Relaxed surfaces of Ni3Pt2 (P-1)

Miller indices refer to the conventional cell with roughly a = 4.6 Å, b = 5.3 Å, c = 5.8 Å, alpha = 103.3°, beta = 96.9°, gamma = 107.2°. A slab's termination, or an adsorbate's site, needn't be the most stable one. Unless it was free, the lattice is the bulk crystal's, which may come from another functional.

A (01-1) slab (12 Ni and 8 Pt atoms, net moment 12 μB), relaxed in RPBE:
20
Lattice="4.617 0 0 2.2967 6.6152 0 0 0 20.8624" pbc="T T F"
Pt 4.211 5.884 7.139
Pt 4.21 0.663 7.215
Ni 1.917 1.923 7.23
Ni 4.152 3.248 7.216
Ni 1.87 4.567 7.218
Pt 5.694 3.154 9.284
Pt 3.379 4.612 9.339
Ni 1.119 0.588 9.4
Ni 3.406 1.857 9.37
Ni 5.715 5.942 9.388
Ni 2.631 0.593 11.462
Ni 4.949 1.854 11.475
Pt 2.668 3.185 11.523
Ni 2.641 5.939 11.492
Pt 4.971 4.643 11.578
Pt 4.157 0.518 13.647
Ni 4.177 3.23 13.644
Ni 1.896 4.549 13.646
Ni 4.13 5.873 13.632
Pt 1.836 1.912 13.723

A (01-1) slab with C added as an adsorbate (1 C, 24 Ni and 16 Pt atoms, net moment 21.7 μB), relaxed in RPBE with the first 20 atoms held:
41
Lattice="-2.3203 6.6152 0 -9.234 0 0 0 0 20.8624" pbc="T T F"
Pt -9.64 5.884 5.889
Pt -5.023 5.884 5.889
Pt -5.024 0.663 5.965
Pt -0.407 0.663 5.965
Ni -7.317 1.923 5.98
Ni -2.7 1.923 5.98
Ni -9.699 3.248 5.966
Ni -5.082 3.248 5.966
Ni -7.364 4.567 5.968
Ni -2.747 4.567 5.968
Pt -8.157 3.154 8.034
Pt -3.54 3.154 8.034
Ni -5.828 1.857 8.12
Ni -1.211 1.857 8.12
Pt -10.472 4.612 8.089
Pt -5.855 4.612 8.089
Ni -8.136 5.942 8.138
Ni -3.519 5.942 8.138
Ni -8.115 0.588 8.15
Ni -3.498 0.588 8.15
Ni -6.588 0.586 10.221
Ni -1.995 0.59 10.22
Ni -8.898 1.849 10.221
Ni -4.287 1.848 10.241
Ni -11.212 5.936 10.239
Ni -6.598 5.951 10.216
Pt -6.56 3.18 10.282
Pt -1.946 3.187 10.262
Pt -8.868 4.641 10.332
Pt -4.275 4.642 10.331
Pt -0.45 0.516 12.404
Ni -9.683 3.214 12.395
Ni -5.031 3.189 12.395
Ni -2.703 4.545 12.397
Ni -9.762 5.849 12.37
Pt -5.091 0.552 12.496
Pt -7.411 1.884 12.482
Pt -2.739 1.948 12.468
Ni -7.381 4.459 12.48
Ni -5.014 5.813 12.491
C -6.544 5.725 13.395

A (01-1) slab with C added as an adsorbate (1 C, 24 Ni and 16 Pt atoms, net moment 21.4 μB), relaxed in RPBE with the first 20 atoms held:
41
Lattice="-2.3203 6.6152 0 -9.234 0 0 0 0 20.8624" pbc="T T F"
Pt -9.64 5.884 5.889
Pt -5.023 5.884 5.889
Pt -5.024 0.663 5.965
Pt -0.407 0.663 5.965
Ni -7.317 1.923 5.98
Ni -2.7 1.923 5.98
Ni -9.699 3.248 5.966
Ni -5.082 3.248 5.966
Ni -7.364 4.567 5.968
Ni -2.747 4.567 5.968
Pt -8.157 3.154 8.034
Pt -3.54 3.154 8.034
Ni -5.828 1.857 8.12
Ni -1.211 1.857 8.12
Pt -10.472 4.612 8.089
Pt -5.855 4.612 8.089
Ni -8.136 5.942 8.138
Ni -3.519 5.942 8.138
Ni -8.115 0.588 8.15
Ni -3.498 0.588 8.15
Ni -6.6 0.587 10.201
Ni -1.994 0.591 10.218
Ni -8.906 1.85 10.215
Ni -4.287 1.856 10.233
Ni -11.208 5.935 10.242
Ni -6.592 5.939 10.238
Pt -6.558 3.181 10.273
Pt -1.951 3.184 10.272
Pt -8.866 4.634 10.346
Pt -4.266 4.645 10.319
Pt -0.462 0.504 12.396
Pt -5.096 0.554 12.384
Ni -9.684 3.211 12.395
Ni -2.674 4.541 12.384
Ni -9.724 5.871 12.387
Pt -7.434 1.866 12.452
Pt -2.773 1.9 12.472
Ni -5.05 3.21 12.512
Ni -7.396 4.53 12.528
Ni -5.079 5.883 12.493
C -5.836 4.547 13.361

A (01-1) slab with C added as an adsorbate (1 C, 24 Ni and 16 Pt atoms, net moment 21.5 μB), relaxed in RPBE with the first 20 atoms held:
41
Lattice="-2.3203 6.6152 0 -9.234 0 0 0 0 20.8624" pbc="T T F"
Pt -9.64 5.884 5.889
Pt -5.023 5.884 5.889
Pt -5.024 0.663 5.965
Pt -0.407 0.663 5.965
Ni -7.317 1.923 5.98
Ni -2.7 1.923 5.98
Ni -9.699 3.248 5.966
Ni -5.082 3.248 5.966
Ni -7.364 4.567 5.968
Ni -2.747 4.567 5.968
Pt -8.157 3.154 8.034
Pt -3.54 3.154 8.034
Ni -5.828 1.857 8.12
Ni -1.211 1.857 8.12
Pt -10.472 4.612 8.089
Pt -5.855 4.612 8.089
Ni -8.136 5.942 8.138
Ni -3.519 5.942 8.138
Ni -8.115 0.588 8.15
Ni -3.498 0.588 8.15
Ni -6.593 0.59 10.21
Ni -1.986 0.593 10.216
Ni -8.898 1.85 10.219
Ni -4.28 1.852 10.234
Ni -11.207 5.932 10.243
Pt -6.554 3.185 10.285
Pt -1.953 3.187 10.284
Pt -8.878 4.637 10.326
Pt -4.259 4.652 10.29
Ni -6.582 5.934 10.253
Pt -5.08 0.502 12.409
Pt -0.42 0.54 12.389
Ni -9.649 3.204 12.396
Ni -7.4 4.533 12.408
Ni -9.699 5.865 12.387
Pt -2.756 1.85 12.466
Pt -7.39 1.895 12.48
Ni -5.08 3.17 12.483
Ni -2.705 4.53 12.47
Ni -5.1 5.866 12.487
C -4.278 4.521 13.293
